Relaxed structures from a DFT study of a free-standing (011) film of 4 cation layers cut from polar orthorhombic (Pca21) HfO2; polar axis c, bare

They can include metastable forms, forms that only their symmetry keeps from distorting, and reference structures, such as a clean host or a free molecule. Many lattices were held, and may come from another functional. Learned potentials proposed many of the starting structures, and made any amorphous part.

A film (8 Hf and 16 O atoms), relaxed in r2SCAN+rVV10:
24
Lattice="5.2247 0 0 0 7.1084 0 0 0 20.7" pbc="T T F"
O 0.06 1.269 7.014
O 2.867 2.327 7.749
O 3.685 4.996 7.666
Hf 4.711 3.068 7.78
Hf 5.093 6.57 7.807
O 0.922 4.785 7.908
O 1.277 7.046 9.247
Hf 2.415 5.206 9.302
O 3.864 6.98 9.287
Hf 2.583 1.633 9.563
O 4.533 2.644 9.676
O 1.803 3.388 10.089
O 3.903 5.001 10.826
Hf 5.023 6.896 11.208
O 1.371 5.491 11.265
O 3.357 1.003 11.415
Hf 0.133 3.594 11.535
O 0.824 1.528 11.671
Hf 2.768 5.229 12.786
O 3.867 3.237 12.885
O 4.607 6.062 12.917
Hf 2.39 1.719 12.971
O 1.426 3.609 13.148
O 2.22 6.985 13.686

A film (8 Hf and 16 O atoms), relaxed in r2SCAN+rVV10:
24
Lattice="5.2247 0 0 0 7.1084 0 0 0 19.6" pbc="T T F"
O 1.801 1.508 6.991
O 4.605 1.508 7.045
O 1.801 5.063 6.991
O 4.605 5.062 7.045
Hf 0.657 3.285 7.41
Hf 0.657 6.839 7.41
Hf 3.218 1.508 8.493
Hf 3.218 5.062 8.493
O 2.104 3.285 8.792
O 2.104 6.84 8.792
O 4.6 3.285 8.962
O 4.6 6.839 8.962
O 3.483 1.508 10.638
O 3.483 5.062 10.638
O 0.754 1.508 10.808
O 0.754 5.062 10.808
Hf 4.865 3.285 11.108
Hf 4.865 6.839 11.108
Hf 2.201 1.508 12.19
Hf 2.201 5.062 12.19
O 1.057 3.285 12.609
O 3.478 3.285 12.555
O 1.057 6.839 12.609
O 3.478 6.839 12.555
